Relaxed surfaces of GaTeBeP (P3m1)

Miller indices refer to the conventional cell with roughly a = 3.9 Å, c = 6.5 Å. A slab's termination, or an adsorbate's site, needn't be the most stable one. Unless it was free, the lattice is the bulk crystal's, which may come from another functional.

A (11-20) slab (7 Be, 7 Ga, 7 P and 7 Te atoms), relaxed in r2SCAN+rVV10:
28
Lattice="6.4586 0 0 0 6.7482 0 0 0 25.9482" pbc="T T F"
Te 2.667 4.595 6.885
P 5.732 2.176 7.044
Be 3.752 2.581 7.521
Ga 0.22 4.149 7.634
Te 2.635 1.111 9.032
Ga 6.404 1.167 9.046
Be 3.522 5.584 8.969
P 5.683 5.649 9.105
Be 3.528 2.235 11.016
P 5.686 2.243 11.035
Te 2.627 4.498 10.99
Ga 6.41 4.494 11.058
Te 2.629 1.121 12.974
Ga 6.421 1.133 12.974
Be 3.512 5.612 12.974
P 5.671 5.637 12.974
Be 3.528 2.235 14.932
P 5.686 2.243 14.913
Ga 6.41 4.494 14.89
Te 2.627 4.498 14.958
P 5.683 5.649 16.843
Te 2.635 1.111 16.917
Ga 6.404 1.167 16.902
Be 3.522 5.584 16.98
Ga 0.22 4.149 18.314
Be 3.752 2.581 18.427
P 5.732 2.176 18.904
Te 2.667 4.595 19.063

A (11-20) slab (10 Be, 10 Ga, 10 P and 10 Te atoms), relaxed in r2SCAN+rVV10 with the first 16 atoms held:
40
Lattice="6.4586 0 0 0 6.7482 0 0 0 31.7924" pbc="T T F"
Te 2.668 1.125 12.974
Ga 6.458 1.125 12.974
Be 3.565 5.624 12.974
P 5.723 5.624 12.974
Be 3.565 2.249 14.922
P 5.723 2.249 14.922
Te 2.668 4.499 14.922
Ga 6.458 4.499 14.922
Te 2.668 1.125 16.87
Ga 6.458 1.125 16.87
Be 3.565 5.624 16.87
P 5.723 5.624 16.87
Be 3.565 2.249 18.818
P 5.723 2.249 18.818
Te 2.668 4.499 18.818
Ga 6.458 4.499 18.818
Te 2.713 4.596 6.88
P 5.776 2.177 7.05
Be 3.796 2.583 7.522
Ga 0.266 4.151 7.634
Te 2.68 1.111 9.031
Ga 6.449 1.165 9.049
Be 3.568 5.584 8.963
P 5.729 5.648 9.103
Be 3.57 2.239 11.015
P 5.728 2.243 11.038
Te 2.676 4.505 10.986
Ga 0.002 4.49 11.055
Ga 0.002 1.116 20.737
Te 2.676 1.131 20.807
Be 3.57 5.614 20.777
P 5.728 5.617 20.754
P 5.729 2.274 22.689
Ga 6.449 4.539 22.743
Be 3.568 2.209 22.829
Te 2.68 4.486 22.762
Ga 0.266 0.776 24.159
Be 3.796 5.957 24.27
P 5.776 5.551 24.742
Te 2.713 1.222 24.912
